Relaxed structures: Fm-3m NaCl(100) on I4/mmm SrO2(001)

4 cells of NaCl(100) on 5 of SrO2(001), with [01-1] along [120]; the film is strained by +0.6% and +0.6% in the plane and +0.0% along its normal. The learned potential PET-MAD placed the film on the substrate, for up to three pairs of terminations. DFT then relaxed up to 6 Å on each side of the interface, with the rest of the substrate held and the rest of the film rigid, and the same atoms of each slab alone.

The interface (28 Cl, 28 Na, 60 O and 30 Sr atoms), relaxed in r2SCAN+rVV10:
146
Lattice="3.5317 7.0633 0 -7.0633 3.5317 0 0 0 51.2" pbc="T T F"
O -3.536 3.525 6.835
O -0.004 3.525 6.835
O -3.536 7.056 6.835
O -0.004 7.056 6.835
O 3.528 7.056 6.835
Sr -1.77 1.759 7.634
Sr -5.301 5.291 7.634
Sr -1.77 5.291 7.634
Sr 1.762 5.291 7.634
Sr -1.77 8.822 7.634
O -3.535 3.525 8.344
O -0.003 3.525 8.344
O -3.535 7.057 8.344
O -0.003 7.057 8.344
O 3.528 7.057 8.344
O -1.775 1.771 10.187
O -5.307 5.303 10.187
O -1.775 5.303 10.187
O 1.756 5.303 10.187
O -1.775 8.835 10.187
Sr -3.536 3.532 10.938
Sr -0.005 3.532 10.938
Sr -3.536 7.064 10.938
Sr -0.005 7.064 10.938
Sr 3.527 7.064 10.938
O -1.766 1.766 11.679
O -5.298 5.298 11.679
O -1.766 5.298 11.679
O 1.766 5.298 11.679
O -1.766 8.829 11.679
O 0 0 13.501
O -3.532 3.532 13.501
O 0 3.532 13.501
O -3.532 7.063 13.501
O 0 7.063 13.501
Sr -1.766 1.766 14.25
Sr -5.298 5.298 14.25
Sr -1.766 5.298 14.25
Sr 1.766 5.298 14.25
Sr -1.766 8.829 14.25
O 0 0 14.999
O -3.532 3.532 14.999
O 0 3.532 14.999
O -3.532 7.063 14.999
O 0 7.063 14.999
O -1.766 1.766 16.821
O -5.298 5.298 16.821
O -1.766 5.298 16.821
O 1.766 5.298 16.821
O -1.766 8.829 16.821
Sr 0 0 17.57
Sr -3.532 3.532 17.57
Sr 0 3.532 17.57
Sr -3.532 7.063 17.57
Sr 0 7.063 17.57
O -1.766 1.766 18.319
O -5.298 5.298 18.319
O -1.766 5.298 18.319
O 1.766 5.298 18.319
O -1.766 8.829 18.319
O 0 0 20.141
O -3.532 3.532 20.141
O 0 3.532 20.141
O -3.532 7.063 20.141
O 0 7.063 20.141
Sr -1.757 1.756 20.883
Sr -5.304 5.287 20.885
Sr -1.757 5.306 20.884
Sr 1.76 5.307 20.884
Sr -1.765 8.83 20.892
O -3.502 3.516 21.624
O 0.003 3.529 21.628
O 3.518 7.049 21.633
O -3.556 7.076 21.623
O 0.017 7.079 21.632
O -5.297 5.238 23.421
O -1.757 5.359 23.416
O -1.714 1.758 23.536
O 1.714 5.312 23.526
O -1.77 8.835 23.456
Sr -3.502 3.544 24.104
Sr -3.557 7.056 24.094
Sr 0.005 3.533 24.152
Sr -0.012 7.102 24.257
Sr -3.522 10.562 24.268
O -5.278 5.29 24.922
O -1.778 5.308 24.916
O -1.739 1.795 25.039
O 1.741 5.274 25.03
O -1.764 8.831 24.958
Na -1.002 1.81 27.564
Na 0.899 5.311 27.58
Cl -0.076 7.892 27.571
Cl -3.547 9.819 27.566
Na -4.498 3.592 27.734
Cl -1.85 4.394 27.704
Cl -5.33 6.264 27.699
Na -2.667 7.069 27.742
Cl -0.945 1.787 30.417
Na -1.806 4.437 30.433
Cl 0.839 5.337 30.419
Na -5.366 6.219 30.431
Na -0.042 7.965 30.404
Na -3.594 9.758 30.404
Cl -4.473 3.55 30.455
Cl -2.698 7.108 30.457
Na -0.937 1.797 33.211
Na -4.468 3.563 33.211
Cl -1.82 4.446 33.211
Na 0.829 5.329 33.211
Cl -5.351 6.212 33.211
Na -2.702 7.095 33.211
Cl -0.054 7.978 33.211
Cl -3.585 9.743 33.211
Cl -0.937 1.797 35.987
Cl -4.468 3.563 35.987
Na -1.82 4.446 35.987
Cl 0.829 5.329 35.987
Na -5.351 6.212 35.987
Cl -2.702 7.095 35.987
Na -0.054 7.978 35.987
Na -3.585 9.743 35.987
Na -0.937 1.797 38.763
Na -4.468 3.563 38.763
Cl -1.82 4.446 38.763
Na 0.829 5.329 38.763
Cl -5.351 6.212 38.763
Na -2.702 7.095 38.763
Cl -0.054 7.978 38.763
Cl -3.585 9.743 38.763
Cl -0.935 1.799 41.526
Cl -4.467 3.564 41.526
Cl 0.831 5.33 41.526
Cl -2.701 7.096 41.526
Na -1.809 4.454 41.557
Na -5.34 6.219 41.557
Na -0.043 7.985 41.557
Na -3.574 9.751 41.557
Na -0.935 1.8 44.26
Na -4.466 3.566 44.26
Na 0.831 5.332 44.26
Na -2.7 7.097 44.26
Cl -1.818 4.447 44.365
Cl -5.35 6.213 44.365
Cl -0.052 7.978 44.365
Cl -3.584 9.744 44.365

The strained slab of Fm-3m NaCl(100) alone (28 Cl and 28 Na atoms), relaxed in r2SCAN+rVV10:
56
Lattice="3.5317 7.0633 0 -7.0633 3.5317 0 0 0 30.24" pbc="T T F"
Cl -1.813 4.449 6.744
Cl -5.346 6.216 6.746
Cl -0.048 7.983 6.746
Cl -3.582 9.747 6.749
Na -0.93 1.803 6.856
Na -4.468 3.563 6.855
Na 0.839 5.336 6.854
Na -2.695 7.096 6.854
Na -1.817 4.455 9.542
Na -5.351 6.221 9.546
Na -0.051 7.989 9.549
Na -3.583 9.751 9.545
Cl -0.937 1.802 9.581
Cl -4.469 3.572 9.584
Cl 0.829 5.337 9.579
Cl -2.701 7.1 9.58
Na -0.937 1.798 12.343
Na -4.469 3.564 12.343
Cl -1.82 4.447 12.343
Na 0.829 5.33 12.343
Cl -5.352 6.213 12.343
Na -2.703 7.096 12.343
Cl -0.054 7.979 12.343
Cl -3.586 9.744 12.343
Cl -0.937 1.798 15.119
Cl -4.469 3.564 15.119
Na -1.82 4.447 15.119
Cl 0.829 5.33 15.119
Na -5.352 6.213 15.119
Cl -2.703 7.096 15.119
Na -0.054 7.979 15.119
Na -3.586 9.744 15.119
Na -0.937 1.798 17.894
Na -4.469 3.564 17.894
Cl -1.82 4.447 17.894
Na 0.829 5.33 17.894
Cl -5.352 6.213 17.894
Na -2.703 7.096 17.894
Cl -0.054 7.979 17.894
Cl -3.586 9.744 17.894
Cl -0.936 1.799 20.657
Cl -4.467 3.565 20.657
Na -1.809 4.454 20.688
Cl 0.83 5.331 20.657
Na -5.341 6.22 20.688
Cl -2.701 7.097 20.657
Na -0.043 7.986 20.688
Na -3.575 9.752 20.688
Na -0.935 1.801 23.392
Na -4.467 3.567 23.392
Na 0.831 5.332 23.392
Na -2.701 7.098 23.392
Cl -1.819 4.448 23.496
Cl -5.35 6.213 23.496
Cl -0.053 7.979 23.496
Cl -3.584 9.745 23.496
